Relaxed structures: P42/n Nb3Si(100) on Fm-3m Cu(110)

1 cell of Nb3Si(100) on 6 of Cu(110), with [001] along [1-10]; the film is strained by +4.9% and −2.8% in the plane and −1.2% along its normal. The learned potential PET-MAD placed the film on the substrate, for up to three pairs of terminations. DFT then relaxed up to 6 Å on each side of the interface, with the rest of the substrate held and the rest of the film rigid, and the same atoms of each slab alone.

The interface (60 Cu, 36 Nb and 12 Si atoms), relaxed in r2SCAN+rVV10:
108
Lattice="5.0479 0 0 0 10.7081 0 0 0 40.32" pbc="T T F"
Cu 1.266 1.783 6.895
Cu 3.789 1.783 6.895
Cu 1.266 5.352 6.895
Cu 3.789 5.352 6.895
Cu 1.266 8.921 6.895
Cu 3.789 8.921 6.895
Cu 0.004 3.568 8.031
Cu 2.528 3.568 8.031
Cu 0.004 7.137 8.031
Cu 2.528 7.137 8.031
Cu 0.004 10.706 8.031
Cu 2.528 10.706 8.031
Cu 1.267 1.785 9.328
Cu 3.791 1.785 9.328
Cu 1.267 5.354 9.328
Cu 3.791 5.354 9.328
Cu 1.267 8.924 9.328
Cu 3.791 8.924 9.328
Cu 0.001 0 10.563
Cu 2.525 0 10.563
Cu 0.001 3.569 10.563
Cu 2.525 3.569 10.563
Cu 0.001 7.139 10.563
Cu 2.525 7.139 10.563
Cu 1.262 1.785 11.801
Cu 3.786 1.785 11.801
Cu 1.262 5.354 11.801
Cu 3.786 5.354 11.801
Cu 1.262 8.924 11.801
Cu 3.786 8.924 11.801
Cu 2.52 0.002 13.021
Cu 5.045 0.01 13.026
Cu 0.004 3.589 13.027
Cu 2.523 3.596 13.121
Cu 0.006 7.096 13.094
Cu 2.517 7.118 13.07
Cu 1.268 1.822 14.349
Cu 3.772 1.82 14.331
Cu 1.26 8.87 14.306
Cu 3.811 8.858 14.261
Cu 1.277 5.369 14.395
Cu 3.75 5.399 14.371
Cu 0.02 0.033 15.415
Cu 4.968 3.643 15.416
Cu 2.582 10.663 15.401
Cu 2.545 7.158 15.653
Cu 2.478 3.464 15.783
Cu 0.028 7.116 15.751
Cu 3.902 9.107 16.7
Cu 1.244 9.143 16.792
Cu 1.33 5.332 17.034
Cu 3.851 5.322 17.048
Cu 1.387 1.072 17.102
Cu 3.782 1.299 17.084
Cu 0.277 2.997 17.533
Cu 2.607 7.751 18.007
Cu 2.648 3.413 18.257
Cu 0.128 7.133 18.404
Cu 2.649 10.272 18.534
Cu 0.004 10.289 18.599
Nb 0.133 4.359 19.446
Nb 2.618 5.96 19.534
Si 3.946 1.915 19.559
Nb 1.393 1.438 19.935
Si 3.902 8.286 20.111
Nb 1.367 8.877 20.382
Nb 2.686 3.954 21.006
Nb 0.1 6.149 21.206
Nb 3.678 10.615 21.311
Nb 0.02 2.802 22.039
Si 1.103 0.089 22.113
Nb 2.592 7.149 22.226
Nb 4.953 8.525 22.955
Si 1.357 4.791 23.056
Nb 2.438 1.995 23.191
Nb 3.834 4.972 23.707
Nb 2.362 9.534 24.079
Nb 4.851 0.766 24.26
Nb 1.127 6.647 24.928
Si 3.63 7.318 24.862
Si 3.632 2.908 25.344
Nb 1.131 3.581 25.278
Nb 4.87 9.437 25.941
Nb 2.354 0.691 26.078
Nb 3.847 5.227 26.554
Nb 2.435 8.194 27.054
Si 1.361 5.412 27.18
Nb 4.961 1.772 27.253
Nb 2.553 3.099 27.992
Si 1.107 10.17 28.066
Nb 0.031 7.389 28.191
Nb 3.678 10.369 28.736
Nb 0.09 4.146 29.146
Nb 2.643 6.193 29.291
Nb 1.287 1.274 30
Si 3.809 1.963 29.983
Si 3.882 8.28 30.356
Nb 1.332 8.972 30.375
Nb 2.638 4.181 30.914
Nb 0.116 6.047 31.077
Nb 3.738 10.547 31.639
Nb 0.094 2.916 32.006
Nb 2.581 7.106 32.232
Si 1.184 0.094 32.414
Nb 2.638 2.34 32.746
Nb 0.045 8.222 32.75
Si 1.498 4.829 33.261
Nb 4.011 5.122 33.474

The strained slab of P42/n Nb3Si(100) alone (36 Nb and 12 Si atoms), relaxed in r2SCAN+rVV10:
48
Lattice="5.0479 0 0 0 10.7081 0 0 0 28" pbc="T T F"
Nb 0.21 3.915 6.996
Nb 2.605 6.204 7.04
Nb 1.085 1.365 7.54
Si 3.615 1.91 7.475
Si 4.017 8.231 7.832
Nb 1.456 8.861 8.068
Nb 2.622 4.133 8.458
Nb 0.069 5.926 8.594
Nb 3.672 10.521 9.004
Si 1.097 0.058 9.718
Nb 0.003 2.777 9.655
Nb 2.558 7.107 9.785
Nb 4.968 8.457 10.544
Si 1.335 4.799 10.605
Nb 2.465 1.995 10.692
Nb 3.827 4.982 11.224
Nb 2.369 9.51 11.663
Nb 4.873 0.748 11.854
Si 3.636 7.299 12.419
Nb 1.132 6.628 12.486
Nb 1.136 3.562 12.836
Si 3.637 2.889 12.902
Nb 4.875 9.417 13.499
Nb 2.359 0.672 13.636
Nb 3.852 5.207 14.112
Nb 2.44 8.175 14.611
Si 1.366 5.393 14.738
Nb 4.966 1.752 14.811
Nb 2.558 3.08 15.55
Si 1.113 10.151 15.624
Nb 0.036 7.37 15.749
Nb 3.683 10.35 16.294
Nb 0.095 4.127 16.704
Nb 2.649 6.173 16.849
Si 3.814 1.944 17.541
Nb 1.292 1.255 17.557
Si 3.887 8.261 17.913
Nb 1.337 8.953 17.933
Nb 2.644 4.162 18.472
Nb 0.121 6.028 18.635
Nb 3.744 10.528 19.196
Nb 0.099 2.896 19.564
Nb 2.586 7.087 19.79
Si 1.19 0.075 19.972
Nb 2.643 2.321 20.304
Nb 0.051 8.203 20.308
Si 1.503 4.81 20.819
Nb 4.016 5.102 21.032

The interface (60 Cu, 36 Nb and 12 Si atoms), relaxed in r2SCAN+rVV10:
108
Lattice="5.0479 0 0 0 10.7081 0 0 0 40.32" pbc="T T F"
Cu 1.266 1.783 6.808
Cu 3.789 1.783 6.808
Cu 1.266 5.352 6.808
Cu 3.789 5.352 6.808
Cu 1.266 8.921 6.808
Cu 3.789 8.921 6.808
Cu 0.004 3.568 7.943
Cu 2.528 3.568 7.943
Cu 0.004 7.137 7.943
Cu 2.528 7.137 7.943
Cu 0.004 10.706 7.943
Cu 2.528 10.706 7.943
Cu 1.267 1.785 9.241
Cu 3.791 1.785 9.241
Cu 1.267 5.354 9.241
Cu 3.791 5.354 9.241
Cu 1.267 8.924 9.241
Cu 3.791 8.924 9.241
Cu 0.001 0 10.475
Cu 2.525 0 10.475
Cu 0.001 3.569 10.475
Cu 2.525 3.569 10.475
Cu 0.001 7.139 10.475
Cu 2.525 7.139 10.475
Cu 1.262 1.785 11.714
Cu 3.786 1.785 11.714
Cu 1.262 5.354 11.714
Cu 3.786 5.354 11.714
Cu 1.262 8.924 11.714
Cu 3.786 8.924 11.714
Cu 0.001 0.005 12.94
Cu 2.528 0.009 13.014
Cu 0.001 3.565 12.981
Cu 2.531 3.568 12.975
Cu 2.517 7.129 12.973
Cu 5.047 7.137 12.977
Cu 1.268 1.809 14.227
Cu 1.265 5.338 14.233
Cu 3.793 5.349 14.211
Cu 1.275 8.913 14.214
Cu 3.779 8.908 14.232
Cu 3.777 1.805 14.272
Cu 5.036 0.009 15.352
Cu 2.528 3.616 15.497
Cu 5.011 3.614 15.514
Cu 0.043 7.073 15.486
Cu 2.568 7.081 15.48
Cu 2.517 0.033 15.597
Cu 1.232 1.984 16.683
Cu 1.326 8.871 16.678
Cu 3.879 8.876 16.724
Cu 3.786 5.285 16.795
Cu 3.725 1.863 16.899
Cu 1.286 5.299 16.859
Cu 0.204 0.088 17.656
Cu 4.881 7.019 17.962
Cu 2.406 7.143 17.972
Cu 0.211 3.686 18.317
Cu 2.728 3.699 18.311
Cu 2.858 10.236 18.354
Si 1.737 1.512 18.885
Nb 0.664 9.009 19.371
Nb 4.269 1.462 19.666
Nb 1.017 5.946 20.027
Nb 3.213 8.18 20.219
Si 4.251 3.977 20.545
Nb 1.719 3.249 20.814
Nb 1.896 0.154 21.185
Si 4.465 10.187 21.375
Nb 3.188 6.028 21.834
Nb 0.663 7.926 21.993
Nb 4.232 1.894 22.383
Nb 0.522 4.75 22.914
Si 1.662 1.992 23.068
Nb 3.092 9.018 23.196
Nb 0.457 10.395 23.911
Si 1.893 6.697 23.958
Nb 2.949 3.981 24.073
Nb 4.38 6.905 24.578
Nb 2.89 0.729 25.043
Nb 0.356 2.7 25.188
Si 4.165 9.224 25.786
Nb 1.661 8.553 25.852
Nb 1.666 5.486 26.202
Si 4.166 4.814 26.268
Nb 0.357 0.634 26.865
Nb 2.888 2.597 27.002
Nb 4.382 7.132 27.478
Nb 2.969 10.099 27.978
Si 1.895 7.318 28.104
Nb 0.447 3.677 28.177
Nb 3.086 5.021 28.884
Si 1.657 1.365 28.986
Nb 0.548 9.299 29.106
Nb 4.232 1.536 29.661
Nb 0.636 6.103 30.105
Nb 3.161 8.028 30.244
Si 4.41 3.881 30.79
Nb 1.858 3.202 30.874
Nb 1.81 0.148 31.289
Si 4.344 10.179 31.309
Nb 3.131 5.873 31.921
Nb 0.642 7.985 32.005
Nb 4.263 1.831 32.507
Nb 0.768 4.859 32.743
Nb 3.072 8.748 33.057
Si 1.704 2.075 33.245
Nb 0.631 10.307 33.578

The strained slab of P42/n Nb3Si(100) alone (36 Nb and 12 Si atoms), relaxed in r2SCAN+rVV10:
48
Lattice="5.0479 0 0 0 10.7081 0 0 0 28" pbc="T T F"
Si 1.703 1.2 6.671
Nb 0.82 9.378 7.116
Nb 4.263 1.324 7.414
Nb 0.814 6.032 7.999
Nb 3.067 8.259 8.003
Si 4.284 3.854 8.37
Nb 1.737 3.16 8.458
Nb 1.931 0.161 9.073
Si 4.481 10.146 9.139
Nb 3.198 6.07 9.51
Nb 0.659 7.92 9.738
Nb 4.262 1.825 10.164
Nb 0.566 4.717 10.617
Si 1.681 2.066 10.822
Nb 3.12 9.001 10.978
Si 1.917 6.673 11.692
Nb 0.483 10.399 11.685
Nb 3.022 3.993 11.8
Nb 4.4 6.907 12.33
Nb 2.91 0.731 12.796
Nb 0.377 2.701 12.94
Si 4.185 9.225 13.538
Nb 1.682 8.554 13.605
Si 4.186 4.815 14.021
Nb 1.686 5.488 13.955
Nb 0.377 0.635 14.617
Nb 2.909 2.598 14.755
Nb 4.402 7.133 15.231
Nb 2.99 10.101 15.73
Nb 0.468 3.678 15.929
Si 1.915 7.319 15.857
Nb 3.106 5.022 16.636
Si 1.678 1.367 16.738
Nb 0.569 9.3 16.858
Nb 4.252 1.537 17.414
Nb 0.656 6.104 17.858
Nb 3.182 8.029 17.997
Si 4.43 3.882 18.542
Nb 1.878 3.203 18.626
Nb 1.83 0.15 19.041
Si 4.364 10.181 19.062
Nb 3.152 5.874 19.673
Nb 0.662 7.986 19.757
Nb 4.283 1.832 20.259
Nb 0.788 4.86 20.496
Nb 3.092 8.749 20.81
Si 1.724 2.077 20.997
Nb 0.651 10.309 21.33

The interface (60 Cu, 36 Nb and 12 Si atoms), relaxed in r2SCAN+rVV10:
108
Lattice="5.0479 0 0 0 10.7081 0 0 0 40.32" pbc="T T F"
Cu 1.266 1.783 6.937
Cu 3.789 1.783 6.937
Cu 1.266 5.352 6.937
Cu 3.789 5.352 6.937
Cu 1.266 8.921 6.937
Cu 3.789 8.921 6.937
Cu 0.004 3.568 8.072
Cu 2.528 3.568 8.072
Cu 0.004 7.137 8.072
Cu 2.528 7.137 8.072
Cu 0.004 10.706 8.072
Cu 2.528 10.706 8.072
Cu 1.267 1.785 9.37
Cu 3.791 1.785 9.37
Cu 1.267 5.354 9.37
Cu 3.791 5.354 9.37
Cu 1.267 8.924 9.37
Cu 3.791 8.924 9.37
Cu 0.001 0 10.605
Cu 2.525 0 10.605
Cu 0.001 3.569 10.605
Cu 2.525 3.569 10.605
Cu 0.001 7.139 10.605
Cu 2.525 7.139 10.605
Cu 1.262 1.785 11.843
Cu 3.786 1.785 11.843
Cu 1.262 5.354 11.843
Cu 3.786 5.354 11.843
Cu 1.262 8.924 11.843
Cu 3.786 8.924 11.843
Cu 2.522 0.003 13.075
Cu 5.038 0.011 13.121
Cu 2.518 3.582 13.103
Cu 5.04 3.584 13.097
Cu 2.52 7.13 13.101
Cu 5.041 7.125 13.123
Cu 1.242 1.827 14.338
Cu 1.241 8.91 14.317
Cu 3.762 1.83 14.373
Cu 1.251 5.349 14.381
Cu 3.778 5.344 14.37
Cu 3.791 8.905 14.385
Cu 2.486 0.034 15.485
Cu 4.995 0.081 15.634
Cu 2.517 3.626 15.642
Cu 5.023 3.583 15.615
Cu 2.511 7.092 15.593
Cu 5.036 7.053 15.68
Cu 1.151 8.921 16.743
Cu 1.314 1.905 16.832
Cu 3.681 8.951 16.883
Cu 3.786 2.01 17.02
Cu 3.776 5.276 16.987
Cu 1.161 5.083 17.088
Cu 2.474 0.063 17.816
Cu 2.285 6.95 17.984
Cu 0.013 0.24 18.123
Cu 4.752 7.277 18.168
Cu 2.735 3.814 18.632
Cu 0.389 2.875 18.777
Nb 1.478 8.969 19.361
Si 3.98 9.333 19.517
Nb 0.676 5.621 19.845
Nb 2.963 1.298 19.933
Si 4.214 3.541 20.574
Nb 3.07 6.878 20.561
Nb 0.406 0.442 20.842
Nb 1.723 3.512 21.258
Nb 0.382 8.009 21.733
Nb 2.913 9.963 21.886
Si 1.675 5.821 22.459
Nb 4.222 5.178 22.572
Nb 4.227 2.119 22.83
Si 1.697 1.414 22.892
Nb 2.886 7.948 23.541
Nb 0.404 9.927 23.691
Nb 1.884 3.716 24.143
Nb 0.473 6.702 24.648
Nb 2.999 0.28 24.847
Si 4.447 3.921 24.774
Nb 0.592 1.608 25.586
Si 4.194 8.679 25.66
Nb 3.118 5.898 25.785
Nb 1.708 8.86 26.287
Nb 3.199 2.688 26.756
Nb 0.684 4.658 26.899
Si 1.92 0.474 27.495
Nb 4.423 10.512 27.561
Nb 4.425 7.446 27.916
Si 1.924 6.771 27.98
Nb 0.686 2.597 28.575
Nb 3.187 4.551 28.751
Nb 1.725 9.1 29.161
Nb 3.107 1.35 29.695
Si 4.212 9.29 29.784
Nb 0.583 5.624 29.888
Nb 2.993 6.983 30.606
Si 4.453 3.298 30.696
Nb 0.504 0.584 30.777
Nb 1.881 3.534 31.422
Nb 0.415 8.123 31.777
Nb 2.938 9.964 31.935
Nb 4.103 5.215 32.354
Si 1.558 5.84 32.594
Nb 4.432 1.968 32.857
Si 1.895 1.472 33.004
Nb 2.983 7.901 33.35
Nb 0.372 10.096 33.428

The strained slab of P42/n Nb3Si(100) alone (36 Nb and 12 Si atoms), relaxed in r2SCAN+rVV10:
48
Lattice="5.0479 0 0 0 10.7081 0 0 0 28" pbc="T T F"
Nb 1.478 9.008 6.968
Si 3.975 9.373 7.155
Nb 2.866 1.103 7.734
Nb 0.399 5.785 7.706
Si 4.416 3.254 8.032
Nb 2.933 7.051 8.193
Nb 0.368 0.517 8.41
Nb 1.85 3.596 8.797
Nb 0.335 8.076 9.328
Nb 2.875 9.941 9.548
Nb 4.194 5.161 10.076
Si 1.636 5.86 10.087
Si 1.673 1.453 10.457
Nb 4.183 2.138 10.473
Nb 2.838 7.968 11.161
Nb 0.365 9.976 11.299
Nb 1.831 3.741 11.714
Nb 0.426 6.742 12.249
Nb 2.952 0.32 12.448
Si 4.4 3.96 12.376
Nb 0.545 1.647 13.187
Si 4.147 8.718 13.261
Nb 3.07 5.937 13.387
Nb 1.661 8.899 13.888
Nb 3.152 2.728 14.357
Nb 0.637 4.697 14.5
Si 1.873 0.513 15.096
Nb 4.375 10.552 15.162
Nb 4.378 7.485 15.517
Si 1.877 6.811 15.581
Nb 0.639 2.636 16.176
Nb 3.14 4.59 16.352
Nb 1.678 9.139 16.762
Nb 3.06 1.389 17.296
Si 4.165 9.33 17.385
Nb 0.536 5.663 17.489
Nb 2.946 7.022 18.207
Si 4.406 3.338 18.297
Nb 0.457 0.623 18.378
Nb 1.834 3.573 19.023
Nb 0.368 8.162 19.378
Nb 2.891 10.003 19.536
Nb 4.056 5.254 19.955
Si 1.511 5.879 20.195
Nb 4.385 2.007 20.458
Si 1.847 1.512 20.605
Nb 2.936 7.941 20.952
Nb 0.325 10.135 21.029
